Relaxed structures from a DFT study of CO adsorbed on bare hexagonal La2O3(0001)

They can include metastable forms and reference structures, such as a clean host or a free molecule. Learned potentials proposed many of the starting structures, and made any amorphous part.

A slab (CLa36O55), relaxed in r2SCAN+rVV10 with the first 45 atoms held:
92
Lattice="11.7859 0 0 -5.893 10.2069 0 0 0 27" pbc="T T F"
O 1.963 1.134 5
O 5.891 1.134 5
O 9.82 1.134 5
O -0.001 4.536 5
O 3.927 4.536 5
O 7.856 4.536 5
O -1.966 7.938 5
O 1.963 7.938 5
O 5.891 7.938 5
La -0.001 2.267 5.603
La 3.928 2.267 5.603
La 7.856 2.267 5.603
La -1.965 5.67 5.603
La 1.963 5.67 5.603
La 5.892 5.67 5.603
La -3.93 9.072 5.603
La -0.001 9.072 5.603
La 3.928 9.072 5.603
O 3.926 0 7.106
O 7.855 0 7.106
O 11.784 0 7.106
O 1.962 3.402 7.106
O 5.891 3.402 7.106
O 9.819 3.402 7.106
O -0.002 6.805 7.106
O 3.926 6.805 7.106
O 7.855 6.805 7.106
La 1.96 1.131 8.585
La 5.888 1.131 8.585
La 9.817 1.131 8.585
La -0.005 4.533 8.585
La 3.924 4.533 8.585
La 7.853 4.533 8.585
La -1.969 7.936 8.585
La 1.96 7.936 8.585
La 5.888 7.936 8.585
O -0.004 2.265 9.241
O 3.924 2.265 9.241
O 7.853 2.265 9.241
O -1.968 5.668 9.241
O 1.96 5.668 9.241
O 5.889 5.668 9.241
O -3.933 9.07 9.241
O -0.004 9.07 9.241
O 3.924 9.07 9.241
O 1.979 1.12 11.002
O 5.882 1.131 11.035
O 9.806 1.116 11.023
O 3.902 4.517 11.031
O 7.866 4.526 11.016
O 0.003 4.551 11.023
O -1.972 7.942 11.035
O 1.956 7.938 11.05
O 5.892 7.963 11.03
La 0.006 2.259 11.691
La 3.916 2.264 11.683
La 7.858 2.273 11.676
La -1.973 5.66 11.676
La 1.967 5.665 11.683
La 5.885 5.67 11.703
La -3.936 9.078 11.683
La -0.013 9.075 11.671
La 3.931 9.065 11.684
O 3.98 6.769 13.103
O 3.894 0.016 13.178
O 7.839 0.029 13.162
O 0.03 0.128 13.201
O 1.862 3.301 13.204
O -1.905 3.362 13.179
O 5.91 3.444 13.151
O -0.038 6.798 13.162
O 7.825 6.76 13.151
La 5.916 1.125 14.642
La -1.95 7.915 14.641
La 1.938 7.948 14.605
La 2.094 1.056 14.709
La 9.733 1.091 14.661
La 3.922 4.53 14.709
La 7.838 4.542 14.697
La -0.011 4.626 14.66
La 5.89 7.94 14.709
O 3.999 2.256 15.231
O 1.989 5.727 15.161
O -3.887 9.01 15.229
O 3.886 9.015 15.161
O -0.009 9.072 15.249
O 7.829 2.271 15.271
O -1.985 5.685 15.27
O 5.875 5.676 15.311
C -0.1 2.321 16.009
O -0.099 1.048 16.215
O 1 2.957 16.222

A slab (CLa36O55), relaxed in r2SCAN+rVV10 with the first 45 atoms held:
92
Lattice="11.7859 0 0 -5.893 10.2069 0 0 0 27" pbc="T T F"
O 1.963 1.134 5
O 5.891 1.134 5
O 9.82 1.134 5
O -0.001 4.536 5
O 3.927 4.536 5
O 7.856 4.536 5
O -1.966 7.938 5
O 1.963 7.938 5
O 5.891 7.938 5
La -0.001 2.267 5.603
La 3.928 2.267 5.603
La 7.856 2.267 5.603
La -1.965 5.67 5.603
La 1.963 5.67 5.603
La 5.892 5.67 5.603
La -3.93 9.072 5.603
La -0.001 9.072 5.603
La 3.928 9.072 5.603
O 3.926 0 7.106
O 7.855 0 7.106
O 11.784 0 7.106
O 1.962 3.402 7.106
O 5.891 3.402 7.106
O 9.819 3.402 7.106
O -0.002 6.805 7.106
O 3.926 6.805 7.106
O 7.855 6.805 7.106
La 1.96 1.131 8.585
La 5.888 1.131 8.585
La 9.817 1.131 8.585
La -0.005 4.533 8.585
La 3.924 4.533 8.585
La 7.853 4.533 8.585
La -1.969 7.936 8.585
La 1.96 7.936 8.585
La 5.888 7.936 8.585
O -0.004 2.265 9.241
O 3.924 2.265 9.241
O 7.853 2.265 9.241
O -1.968 5.668 9.241
O 1.96 5.668 9.241
O 5.889 5.668 9.241
O -3.933 9.07 9.241
O -0.004 9.07 9.241
O 3.924 9.07 9.241
O 1.958 1.13 11.031
O 5.889 1.132 11.026
O 9.818 1.132 11.027
O -0.004 4.532 11.029
O 3.925 4.534 11.025
O 7.852 4.533 11.02
O -1.969 7.937 11.029
O 1.96 7.936 11.026
O 5.889 7.936 11.027
La -0.005 2.265 11.686
La 3.924 2.265 11.684
La 7.853 2.268 11.681
La -1.972 5.665 11.681
La 1.961 5.667 11.68
La 5.891 5.666 11.681
La -3.934 9.069 11.686
La -0.004 9.071 11.681
La 3.925 9.07 11.682
O 3.938 0 13.164
O 1.969 3.409 13.164
O 5.89 3.4 13.158
O 9.807 3.406 13.153
O -0.001 6.803 13.168
O 3.922 6.801 13.166
O 7.854 6.789 13.152
O 1.959 10.202 13.166
O 5.875 10.197 13.161
La 1.956 1.129 14.68
La 5.894 1.128 14.659
La 9.813 1.127 14.66
La -0.003 4.54 14.659
La 3.925 4.54 14.659
La 7.855 4.534 14.664
La -1.962 7.934 14.659
La 1.959 7.935 14.67
La 5.883 7.934 14.66
O -0.016 2.273 15.249
O -3.932 9.056 15.248
O 3.94 2.274 15.282
O 7.854 2.265 15.265
O -1.967 5.668 15.267
O 1.961 5.667 15.277
O 5.889 5.668 15.265
O -0.004 9.071 15.277
O 3.922 9.069 15.274
C 2.458 1.429 17.543
O 2.909 1.701 18.539

A slab (CLa36O55), relaxed in r2SCAN+rVV10 with the first 45 atoms held:
92
Lattice="11.7859 0 0 -5.893 10.2069 0 0 0 27" pbc="T T F"
O 1.963 1.134 5
O 5.891 1.134 5
O 9.82 1.134 5
O -0.001 4.536 5
O 3.927 4.536 5
O 7.856 4.536 5
O -1.966 7.938 5
O 1.963 7.938 5
O 5.891 7.938 5
La -0.001 2.267 5.603
La 3.928 2.267 5.603
La 7.856 2.267 5.603
La -1.965 5.67 5.603
La 1.963 5.67 5.603
La 5.892 5.67 5.603
La -3.93 9.072 5.603
La -0.001 9.072 5.603
La 3.928 9.072 5.603
O 3.926 0 7.106
O 7.855 0 7.106
O 11.784 0 7.106
O 1.962 3.402 7.106
O 5.891 3.402 7.106
O 9.819 3.402 7.106
O -0.002 6.805 7.106
O 3.926 6.805 7.106
O 7.855 6.805 7.106
La 1.96 1.131 8.585
La 5.888 1.131 8.585
La 9.817 1.131 8.585
La -0.005 4.533 8.585
La 3.924 4.533 8.585
La 7.853 4.533 8.585
La -1.969 7.936 8.585
La 1.96 7.936 8.585
La 5.888 7.936 8.585
O -0.004 2.265 9.241
O 3.924 2.265 9.241
O 7.853 2.265 9.241
O -1.968 5.668 9.241
O 1.96 5.668 9.241
O 5.889 5.668 9.241
O -3.933 9.07 9.241
O -0.004 9.07 9.241
O 3.924 9.07 9.241
O 1.962 1.13 11.031
O 5.888 1.132 11.027
O 9.816 1.131 11.026
O -0.005 4.534 11.026
O 3.923 4.532 11.029
O 7.854 4.532 11.02
O -1.97 7.936 11.027
O 1.96 7.936 11.026
O 5.889 7.937 11.029
La -0.004 2.265 11.684
La 3.925 2.265 11.686
La 7.852 2.268 11.681
La -1.972 5.666 11.681
La 1.958 5.667 11.681
La 5.892 5.665 11.681
La -3.933 9.069 11.686
La -0.005 9.07 11.682
La 3.923 9.071 11.681
O 11.768 0 13.164
O 1.95 3.409 13.164
O 5.899 3.406 13.153
O 9.816 3.4 13.158
O -0.002 6.801 13.166
O 3.921 6.803 13.168
O 7.851 6.789 13.153
O -1.956 10.197 13.161
O 1.961 10.202 13.166
La 1.964 1.129 14.681
La 5.892 1.127 14.66
La 9.811 1.128 14.659
La -0.005 4.539 14.659
La 3.922 4.539 14.659
La 7.851 4.534 14.664
La -1.964 7.934 14.66
La 1.96 7.935 14.67
La 5.882 7.933 14.659
O 3.935 2.273 15.249
O -3.935 9.055 15.248
O -0.021 2.274 15.283
O 7.852 2.265 15.265
O -1.969 5.668 15.265
O 1.958 5.667 15.277
O 5.886 5.668 15.267
O -0.003 9.068 15.274
O 3.924 9.071 15.277
C 1.432 1.398 17.543
O 0.956 1.641 18.534
